Relaxed crystal structures

InSb3Se6 (R3m), relaxed in HSE06+D3:
{"group": "R3m", "cell": {"a": 3.968, "c": 55.481}, "sites": [["Sb", "3a", 0, 0, 0], ["Sb", "3a", 0, 0, 0.1016], ["Sb", "3a", 0, 0, 0.5017], ["In", "3a", 0, 0, 0.6014], ["Se", "3a", 0, 0, 0.1959], ["Se", "3a", 0, 0, 0.2999], ["Se", "3a", 0, 0, 0.4071], ["Se", "3a", 0, 0, 0.694], ["Se", "3a", 0, 0, 0.8013], ["Se", "3a", 0, 0, 0.9111]]}

Bi3SbSe6 (R3m), relaxed in HSE06+D3:
{"group": "R3m", "cell": {"a": 4.063, "c": 56.401}, "sites": [["Bi", "3a", 0, 0, 0], ["Bi", "3a", 0, 0, 0.1003], ["Bi", "3a", 0, 0, 0.5016], ["Sb", "3a", 0, 0, 0.6005], ["Se", "3a", 0, 0, 0.196], ["Se", "3a", 0, 0, 0.2993], ["Se", "3a", 0, 0, 0.406], ["Se", "3a", 0, 0, 0.6944], ["Se", "3a", 0, 0, 0.801], ["Se", "3a", 0, 0, 0.9075]]}
